Relaxed crystal structures

Ho4MnS7 (Cm), relaxed in r2SCAN:
{"group": "Cm", "cell": {"a": 12.473, "b": 3.775, "c": 11.406, "beta": 105}, "sites": [["Ho", "2a", 0, 0, 0], ["Ho", "2a", 0.1144, 0, 0.4378], ["Ho", "2a", 0.3067, 0, 0.2039], ["Ho", "2a", 0.6937, 0, 0.801], ["Mn", "2a", 0.8862, 0, 0.5843], ["S", "2a", 0.0362, 0, 0.7818], ["S", "2a", 0.2679, 0, 0.6526], ["S", "2a", 0.3394, 0, 0.9542], ["S", "2a", 0.4964, 0, 0.5093], ["S", "2a", 0.66, 0, 0.0574], ["S", "2a", 0.7439, 0, 0.365], ["S", "2a", 0.9628, 0, 0.2206]]}

HoMnO3 (P63cm), relaxed in r2SCAN:
{"group": "P6_3cm", "cell": {"a": 6.08, "c": 11.405}, "sites": [["Ho", "2a", 0, 0, 0.2743], ["Ho", "4b", "1/3", "2/3", 0.2278], ["Mn", "6c", 0.3337, 0, -0.0024], ["O", "6c", 0.305, 0, 0.1609], ["O", "6c", 0.639, 0, 0.3346], ["O", "2a", 0, 0, 0.4742], ["O", "4b", "1/3", "2/3", 0.0176]]}

MnFe2S4 (Pc), relaxed in r2SCAN:
{"group": "Pn", "cell": {"a": 7.562, "b": 6.43, "c": 6.182, "beta": 89.92}, "sites": [["Mn", "2a", 0, 0.8352, 0], ["Fe", "2a", 0.4977, 0.8278, 0.0002], ["Fe", "2a", 0.248, 0.3274, -0.0006], ["S", "2a", -0.0084, 0.8411, 0.3877], ["S", "2a", 0.5026, 0.8176, 0.3629], ["S", "2a", 0.2386, 0.3264, 0.3622], ["S", "2a", 0.7583, 0.3444, 0.3781]]}

MnFe2S4 (Pc), relaxed in HSE06:
{"group": "Pn", "cell": {"a": 7.734, "b": 6.52, "c": 6.234, "beta": 89.9}, "sites": [["Mn", "2a", 0, 0.8348, 0], ["Fe", "2a", 0.4965, 0.826, 0.0022], ["Fe", "2a", 0.2474, 0.3259, 0.0007], ["S", "2a", -0.012, 0.8433, 0.392], ["S", "2a", 0.504, 0.815, 0.3655], ["S", "2a", 0.2363, 0.322, 0.3637], ["S", "2a", 0.7596, 0.3458, 0.383]]}

MnFe2S4 (Imma), relaxed in r2SCAN:
{"group": "Imma", "cell": {"a": 7.028, "b": 7.101, "c": 9.99}, "sites": [["Fe", "4e", 0, 0.25, 0.124], ["Mn", "4b", 0, 0, 0.5], ["Fe", "4d", 0.25, 0.25, 0.75], ["S", "8h", 0, -0.0099, 0.2521], ["S", "8i", 0.2572, 0.25, -0.0068]]}

MnFe2S4 (C2), relaxed in r2SCAN:
{"group": "I2", "cell": {"a": 5.393, "b": 10.684, "c": 5.485, "beta": 88.76}, "sites": [["Fe", "2a", 0, -0.0082, 0], ["Fe", "2b", 0, 0, 0.5], ["Mn", "2a", 0, 0.2558, 0], ["S", "4c", 0.234, 0.113, 0.2349], ["S", "4c", 0.7696, 0.8806, 0.2596]]}

MnFe4S7 (C2), relaxed in r2SCAN:
{"group": "C2", "cell": {"a": 11.867, "b": 5.268, "c": 8.199, "beta": 96.7}, "sites": [["Mn", "2a", 0, 0, 0], ["Fe", "4c", 0.2867, 0.0048, 0.8579], ["Fe", "4c", 0.8594, -0.0015, 0.5692], ["S", "4c", 0.1479, 0.2657, 0.9287], ["S", "4c", 0.4263, 0.2376, 0.7765], ["S", "4c", 0.7183, 0.2588, 0.6468], ["S", "2b", 0, 0.2167, 0.5]]}

HoMn3N3 (Cm), relaxed in r2SCAN:
{"group": "Cm", "cell": {"a": 5.747, "b": 3.397, "c": 9.09, "beta": 102.38}, "sites": [["Ho", "2a", 0, 0, 0], ["Mn", "2a", 0.1391, 0, 0.5042], ["Mn", "2a", 0.4354, 0, 0.2691], ["Mn", "2a", 0.5729, 0, 0.7326], ["N", "2a", 0.2796, 0, 0.8391], ["N", "2a", 0.4761, 0, 0.4996], ["N", "2a", 0.7183, 0, 0.1548]]}

Mn2Fe6S11 (C2), relaxed in r2SCAN:
{"group": "C2", "cell": {"a": 11.816, "b": 5.263, "c": 13.261, "beta": 104.33}, "sites": [["Mn", "4c", 0.5462, 0, 0.8152], ["Fe", "4c", 0.2734, 0.0024, 0.9092], ["Fe", "4c", 0.8184, 0.0064, 0.727], ["Fe", "4c", 0.366, -0.0029, 0.5442], ["S", "4c", 0.1403, 0.2489, 0.9609], ["S", "4c", 0.4041, 0.2622, 0.8626], ["S", "4c", 0.6877, 0.2647, 0.7693], ["S", "4c", 0.953, 0.2325, 0.6764], ["S", "4c", 0.2333, 0.2466, 0.5905], ["S", "2b", 0, 0.7182, 0.5]]}

MnFe2S4 (Pmn21), relaxed in r2SCAN:
{"group": "Pmn2_1", "cell": {"a": 7.371, "b": 6.537, "c": 6.177}, "sites": [["Mn", "2a", 0, 0.83, 0], ["Fe", "4b", 0.2502, 0.3355, -0.0026], ["S", "2a", 0, 0.8327, 0.3868], ["S", "2a", 0, 0.1738, 0.8752], ["S", "4b", 0.2429, 0.3468, 0.3599]]}

MnFe2S4 (I-4), relaxed in r2SCAN:
{"group": "I-4", "cell": {"a": 5.39, "c": 10.262}, "sites": [["Mn", "2a", 0, 0, 0], ["Fe", "2b", 0, 0, 0.5], ["Fe", "2c", 0, 0.5, 0.25], ["S", "8g", 0.2579, 0.2685, 0.1281]]}
